Relaxed surfaces of CsSc3Te4 (P-3m1)

Miller indices refer to the conventional cell with roughly a = 4.2 Å, c = 15.9 Å. A slab's termination, or an adsorbate's site, needn't be the most stable one. Unless it was free, the lattice is the bulk crystal's, which may come from another functional.

A (10-12) slab (4 Cs, 12 Sc and 16 Te atoms), relaxed in r2SCAN+rVV10 with the first 10 atoms held:
32
Lattice="4.2492 0 0 0 17.2384 0 0 0 29.9951" pbc="T T F"
Cs 2.125 2.335 13.334
Sc 0 10.954 13.334
Te 2.125 15.951 14.336
Te 0 8.41 14.845
Sc 0 13.995 14.77
Te 2.125 11.927 15.15
Sc 2.125 6.342 15.226
Te 0 4.386 15.659
Cs 0 0.764 16.661
Sc 2.125 9.383 16.661
Te 0 11.591 8.245
Sc 2.125 9.549 8.83
Te 0 7.597 8.91
Cs 0 4 9.671
Sc 2.125 12.414 10.109
Te 0 0.23 10.796
Sc 2.125 15.668 11.525
Te 2.125 9.933 11.633
Te 0 13.527 11.833
Sc 0 7.855 11.852
Te 2.125 5.889 12.273
Te 0 14.448 17.722
Sc 2.125 12.482 18.143
Te 2.125 6.81 18.162
Te 0 10.403 18.363
Sc 0 4.669 18.47
Te 2.125 2.869 19.199
Sc 0 7.923 19.886
Cs 2.125 16.337 20.324
Te 2.125 12.74 21.085
Sc 0 10.788 21.166
Te 2.125 8.746 21.75

A (10-11) slab (6 Cs, 18 Sc and 24 Te atoms), relaxed in r2SCAN+rVV10 with the first 18 atoms held:
48
Lattice="8.4984 0 0 2.1246 16.0168 0 0 0 27.1244" pbc="T T F"
Cs 2.125 6.74 11.771
Cs 6.374 6.74 11.771
Te 4.249 12.996 11.988
Te 8.498 12.996 11.988
Sc 2.125 11.053 12.79
Sc 6.374 11.053 12.79
Te 2.125 3.405 13.505
Te 6.374 3.405 13.505
Te 4.249 9.23 13.62
Te 8.498 9.23 13.62
Sc 2.125 14.326 13.562
Sc 6.374 14.326 13.562
Sc 4.249 1.582 14.335
Sc 8.498 1.582 14.335
Te 4.249 15.655 15.136
Te 8.498 15.655 15.136
Cs 4.249 5.895 15.353
Cs 8.498 5.895 15.353
Cs 8.498 7.464 7.907
Te 2.126 13.864 8.376
Te 6.372 13.863 8.377
Sc 4.248 11.984 9.372
Sc 8.499 12.006 9.376
Te 4.249 4.111 9.75
Te 8.498 4.126 9.757
Te 2.116 10.077 9.916
Te 6.382 10.079 9.916
Sc 4.249 15.081 10.015
Sc 8.498 15.086 10.016
Sc 2.143 2.54 10.814
Sc 6.355 2.541 10.814
Te 4.248 0.488 11.539
Te 8.499 0.498 11.531
Te 2.126 12.147 15.586
Te 6.373 12.137 15.593
Sc 4.231 10.095 16.311
Sc 8.517 10.094 16.311
Sc 4.249 13.571 17.109
Sc 8.499 13.565 17.108
Te 4.258 2.558 17.209
Te 8.49 2.556 17.208
Te 2.125 8.524 17.375
Te 6.374 8.509 17.367
Sc 6.373 0.629 17.748
Sc 2.126 0.651 17.753
Te 2.127 14.788 18.747
Te 6.372 14.788 18.748
Cs 6.374 5.171 19.217

A (13-42) slab (11 Cs, 33 Sc and 44 Te atoms), relaxed in r2SCAN+rVV10 with the first 34 atoms held:
88
Lattice="15.3207 0 0 7.0711 15.7214 0 0 0 29.1336" pbc="T T F"
Sc 5.893 0.795 12.543
Cs 17.088 8.656 12.543
Te 19.445 11.568 12.848
Te 8.25 2.525 13.003
Sc 12.964 13.182 12.979
Sc 17.088 4.262 13.118
Te 21.802 14.919 13.095
Te 10.607 5.876 13.25
Sc 1.768 0.928 13.555
Cs 12.964 8.788 13.555
Te 15.321 11.7 13.86
Te 4.125 2.658 14.015
Sc 8.839 13.314 13.991
Sc 12.964 4.395 14.13
Te 17.678 15.052 14.107
Te 6.482 6.009 14.262
Sc 12.964 1.06 14.567
Cs 8.839 8.921 14.567
Te 11.196 11.833 14.872
Te 15.321 2.79 15.027
Sc 20.035 13.447 15.003
Sc 8.839 4.527 15.142
Te 13.553 15.184 15.119
Te 17.678 6.141 15.274
Sc 8.839 1.193 15.579
Cs 4.714 9.053 15.579
Te 7.071 11.965 15.884
Te 11.196 2.923 16.038
Sc 15.91 13.579 16.015
Te 9.428 15.317 16.131
Sc 4.714 4.66 16.154
Te 13.553 6.274 16.286
Sc 4.714 1.325 16.591
Cs 15.91 9.186 16.591
Te 15.922 4.411 7.939
Cs 14.33 7.702 8.587
Te 11.749 4.971 9.024
Te 7.72 14.319 9.058
Sc 2.764 3.691 9.522
Sc 2.761 0.394 9.922
Te 5.102 2.062 9.914
Cs 10.072 8.191 10.005
Te 18.813 14.481 10.015
Sc 14.109 3.913 10.112
Te 7.693 5.28 10.097
Sc 9.871 12.817 10.424
Sc 14.109 0.401 10.558
Te 12.244 11.338 10.646
Cs 5.902 8.382 10.989
Te 16.314 2.225 11.143
Sc 10.03 4.109 11.134
Sc 5.89 13.081 11.084
Te 14.77 14.656 11.086
Te 3.521 5.699 11.276
Sc 10.02 0.578 11.604
Te 8.059 11.291 11.869
Te 12.352 2.363 11.987
Sc 5.912 4.132 11.991
Sc 17.107 13.206 12.105
Te 14.722 5.785 12.192
Te 10.627 14.797 12.271
Te 7.051 3.045 16.862
Te 18.276 12.057 16.941
Sc 15.892 4.636 17.029
Sc 11.765 13.709 17.143
Te 20.647 15.479 17.147
Te 9.619 6.551 17.265
Sc 15.907 1.543 17.53
Te 14.157 12.142 17.857
Te 2.908 3.186 18.048
Sc 11.788 4.76 18.049
Sc 7.648 13.733 18
Te 16.684 15.617 17.99
Cs 11.776 9.46 18.145
Te 5.434 6.504 18.488
Sc 11.818 1.719 18.576
Sc 7.807 5.025 18.709
Te 9.984 12.561 19.036
Sc 18.889 13.928 19.022
Te 14.185 3.36 19.118
Cs 7.606 9.651 19.128
Te 5.505 0.058 19.219
Sc 7.846 1.726 19.212
Sc 14.914 14.151 19.612
Te 9.958 3.523 20.075
Te 5.929 12.871 20.109
Cs 18.669 10.14 20.547
Te 17.077 13.43 21.195

A (31-43) slab (11 Cs, 33 Sc and 44 Te atoms), relaxed in r2SCAN+rVV10 with the first 35 atoms held:
88
Lattice="15.3207 0 0 -2.9463 15.8862 0 0 0 28.3684" pbc="T T F"
Te -0.589 12.426 12.196
Sc 5.893 14.116 12.181
Te 12.374 15.806 12.166
Te 6.482 3.214 12.467
Sc 1.768 10.619 12.535
Cs 12.964 6.074 12.682
Sc 8.839 1.53 12.829
Te 4.125 8.934 12.897
Te 10.607 12.229 13.197
Sc 1.768 13.919 13.183
Te 8.25 15.609 13.168
Te 2.357 3.018 13.468
Sc 12.964 10.422 13.536
Cs 8.839 5.878 13.683
Sc 4.714 1.333 13.831
Te 0 8.738 13.898
Te 6.482 12.032 14.199
Sc -2.357 13.722 14.184
Te 4.125 15.413 14.169
Te 13.553 2.821 14.47
Sc 8.839 10.226 14.537
Cs 4.714 5.681 14.685
Sc 0.589 1.136 14.832
Te 11.196 8.541 14.9
Te 2.357 11.836 15.2
Sc 8.839 13.526 15.186
Te 0 15.216 15.171
Te 9.428 2.624 15.471
Sc 4.714 10.029 15.539
Cs 0.589 5.484 15.686
Sc 11.785 0.939 15.834
Te 7.071 8.344 15.901
Te -1.768 11.639 16.202
Sc 4.714 13.329 16.187
Te 11.196 15.019 16.172
Te 0.592 13.168 8.193
Cs 12.055 5.361 8.595
Te 5.134 10.041 8.69
Sc 2.687 11.275 8.998
Te 3.622 3.384 9.107
Te 11.725 13.024 9.156
Sc 2.752 14.574 9.563
Sc -1.256 11.286 9.723
Cs 5.911 6.602 9.918
Te 0.906 9.406 9.945
Te 8.07 0.25 10.097
Sc 5.708 1.872 10.19
Te 14.686 3.38 10.23
Te 7.726 12.852 10.204
Sc -1.228 14.394 10.193
Sc 10.02 11.085 10.702
Te 12.28 9.285 10.804
Sc 1.772 1.997 10.862
Cs 1.881 6.134 11.165
Sc 10.041 14.237 11.243
Te 3.926 0.039 11.311
Te 10.6 3.335 11.362
Sc 5.957 10.761 11.352
Te 3.559 12.568 11.367
Te 8.255 9.083 11.815
Sc 12.953 1.825 11.913
Sc 0.6 9.718 16.466
Te 5.283 2.508 16.618
Cs 11.777 5.367 16.736
Sc 7.588 0.781 17.027
Te 2.958 8.211 17.015
Te 7.048 14.886 16.999
Te 9.638 11.499 17.066
Sc 0.563 13.202 17.131
Sc 11.817 9.552 17.489
Te 1.253 2.245 17.567
Sc 3.525 0.435 17.675
Cs 7.903 4.898 18.193
Te -1.123 8.107 18.155
Sc 7.854 9.671 18.192
Sc 11.827 13.053 18.175
Te 2.881 14.586 18.176
Te 5.496 11.296 18.271
Te 12.644 2.272 18.487
Sc 14.756 0.276 18.657
Sc 7.859 12.869 18.78
Cs 3.282 5.013 19.026
Te 9.96 8.05 19.226
Te -1.14 14.428 19.222
Sc 10.863 0.331 19.342
Te 8.411 1.551 19.711
Te 9.986 14.304 20.17
Cs 12.616 5.974 20.746

A (21-32) slab (8 Cs, 24 Sc and 32 Te atoms), relaxed in r2SCAN+rVV10 with the first 26 atoms held:
64
Lattice="11.2423 0 0 -3.2121 15.8346 0 0 0 27.4592" pbc="T T F"
Cs 2.409 6.451 11.676
Sc 6.424 14.369 11.676
Te 7.227 3.485 12.088
Sc 9.636 1.845 12.267
Te 0 12.576 12.298
Te 0.803 0.082 12.423
Sc 2.409 10.813 12.454
Te 4.818 9.173 12.632
Cs 9.636 6.207 13.045
Sc 2.409 14.124 13.045
Te 3.212 3.241 13.458
Sc 5.621 1.6 13.636
Te 7.227 12.331 13.667
Sc -1.606 10.569 13.823
Te 4.818 15.673 13.792
Te 0.803 8.929 14.002
Cs 5.621 5.963 14.414
Sc -1.606 13.88 14.414
Te 10.439 2.996 14.827
Sc 1.606 1.356 15.005
Te 3.212 12.087 15.036
Sc 5.621 10.325 15.193
Te 0.803 15.428 15.161
Te 8.03 8.685 15.371
Cs 1.606 5.718 15.783
Sc 5.621 13.636 15.783
Cs 1.2 5.717 7.767
Te 0.836 13.251 8.2
Te 5.407 10.17 8.32
Sc 2.994 11.382 8.866
Te 4.051 3.688 9.048
Sc 3.049 14.744 9.366
Te 8.055 13.084 9.532
Te 8.636 0.521 9.64
Cs 6.37 6.822 9.685
Sc 6.263 2.116 9.897
Te 1.333 9.445 9.922
Sc -0.846 11.369 9.913
Sc -0.83 14.504 10.346
Te -0.026 3.67 10.594
Sc 6.457 11.005 10.891
Sc 2.373 2.211 10.967
Te 4.045 12.767 11.1
Te 4.625 0.281 11.215
Te 8.787 9.361 11.213
Te 6.47 2.808 16.246
Te -0.61 11.888 16.244
Te 8 15.237 16.36
Sc 1.642 9.958 16.492
Sc 8.8 1.165 16.568
Te 4.041 8.499 16.865
Sc 1.633 13.5 17.113
Sc 4.861 0.8 17.546
Te 2.682 2.724 17.537
Sc 8.994 10.054 17.562
Cs 8.887 5.348 17.774
Te 6.621 11.648 17.819
Te 3.99 14.92 17.927
Sc -2.246 13.26 18.093
Te -0.036 8.482 18.411
Sc 1.021 0.788 18.593
Te 9.85 1.999 19.14
Te -0.033 14.753 19.26
Cs 2.815 6.453 19.692

A (11-28) slab (8 Cs, 24 Sc and 32 Te atoms), relaxed in r2SCAN+rVV10 with the first 22 atoms held:
64
Lattice="7.3598 0 0 0 23.0627 0 0 0 27.979" pbc="T T F"
Te 1.227 7.852 12.051
Sc 0 5.132 12.229
Te 6.133 2.496 12.498
Te 4.907 17.011 12.609
Sc 3.68 14.375 12.878
Te 2.453 11.655 13.056
Sc 3.68 8.971 13.271
Cs 3.68 20.502 13.271
Te 4.907 6.286 13.487
Sc 3.68 3.566 13.665
Te 2.453 0.93 13.934
Te 1.227 15.446 14.045
Sc 0 12.81 14.314
Te 6.133 10.09 14.492
Sc 0 7.405 14.708
Cs 0 18.936 14.708
Te 1.227 4.72 14.923
Sc 0 2 15.101
Te 6.133 22.427 15.37
Te 4.907 13.88 15.481
Sc 3.68 11.244 15.75
Te 2.453 8.524 15.928
Cs 1.222 4.043 7.558
Te 2.401 7.307 8.146
Te 6.049 15.872 8.545
Te 1.168 10.904 9.079
Sc 6.745 18.49 9.123
Sc 0.183 13.53 9.287
Te 4.662 20.24 9.427
Sc 0.1 8.139 9.498
Te 6.072 5.6 9.598
Te 2.553 14.743 10.124
Sc 3.94 17.369 10.052
Cs 3.833 0.896 10.189
Te 4.916 9.415 10.533
Sc 3.512 11.969 10.505
Sc 3.638 6.722 10.618
Te 2.434 4.095 11.074
Te 1.348 18.543 11.064
Sc 7.32 15.885 11.394
Te 6.045 13.171 11.639
Cs 0.002 22.167 11.73
Sc 0.001 10.543 11.813
Sc 3.679 5.833 16.166
Cs 3.678 17.271 16.249
Te 4.995 3.204 16.34
Sc 3.72 0.491 16.585
Te 1.246 12.28 16.905
Te 2.332 20.895 16.915
Te 6.124 6.96 17.445
Sc 0.042 9.654 17.361
Sc 0.168 4.406 17.474
Cs 7.207 15.48 17.79
Te 1.127 1.632 17.855
Sc 7.099 22.069 17.927
Te 4.967 10.776 18.381
Sc 3.58 8.236 18.481
Te 6.378 19.198 18.552
Sc 3.497 2.845 18.692
Te 2.512 5.472 18.9
Sc 4.295 20.948 18.856
Te 4.99 0.504 19.434
Te 1.279 9.069 19.833
Cs 2.457 12.332 20.421

A (10-14) slab (8 Cs, 24 Sc and 32 Te atoms), relaxed in r2SCAN+rVV10 with the first 16 atoms held:
64
Lattice="8.4984 0 0 0 21.4398 0 0 0 27.0823" pbc="T T F"
Te 0 19.275 12.894
Te 4.249 19.275 12.894
Sc 2.125 21.359 13.175
Sc 6.374 21.359 13.175
Te 0 1.912 13.37
Te 4.249 1.912 13.37
Cs 0 5.667 13.541
Cs 4.249 5.667 13.541
Sc 0 16.387 13.541
Sc 4.249 16.387 13.541
Te 0 9.422 13.713
Te 4.249 9.422 13.713
Sc 2.125 11.415 13.908
Sc 6.374 11.415 13.908
Te 0 13.499 14.188
Te 4.249 13.499 14.188
Cs 0 11.296 7.876
Te 4.249 14.387 8.275
Te 0 14.718 8.297
Sc 0 21.247 8.749
Sc 2.293 16.389 8.797
Sc 6.205 16.389 8.797
Te 0 18.475 8.783
Te 4.249 18.531 8.773
Te 2.238 0.429 10.224
Te 6.26 0.429 10.224
Te 2.125 4.486 10.48
Te 6.374 4.486 10.48
Sc 0 2.485 10.608
Sc 4.249 2.593 10.663
Cs 2.172 8.293 10.828
Cs 6.327 8.293 10.828
Sc 2.135 18.944 10.845
Sc 6.363 18.944 10.845
Te 2.1 11.938 10.985
Te 6.399 11.938 10.985
Sc 4.249 13.903 11.172
Sc 0 13.95 11.192
Te 2.135 16.017 11.578
Te 6.363 16.017 11.578
Te 2.114 16.757 15.504
Te 6.385 16.757 15.504
Sc 4.249 18.823 15.89
Sc 0 18.871 15.911
Te 2.149 20.836 16.098
Te 6.349 20.836 16.098
Sc 2.114 13.829 16.238
Sc 6.384 13.829 16.238
Cs 2.077 3.04 16.254
Cs 6.421 3.04 16.254
Sc 0 8.741 16.419
Sc 4.249 8.849 16.474
Te 2.124 6.848 16.603
Te 6.374 6.848 16.603
Te 2.011 10.905 16.858
Te 6.488 10.905 16.858
Sc 4.249 11.527 18.334
Te 0 14.243 18.309
Te 4.249 14.298 18.299
Sc 1.956 16.385 18.285
Sc 6.542 16.385 18.285
Te 4.249 18.056 18.785
Te 0 18.387 18.807
Cs 4.249 0.038 19.206
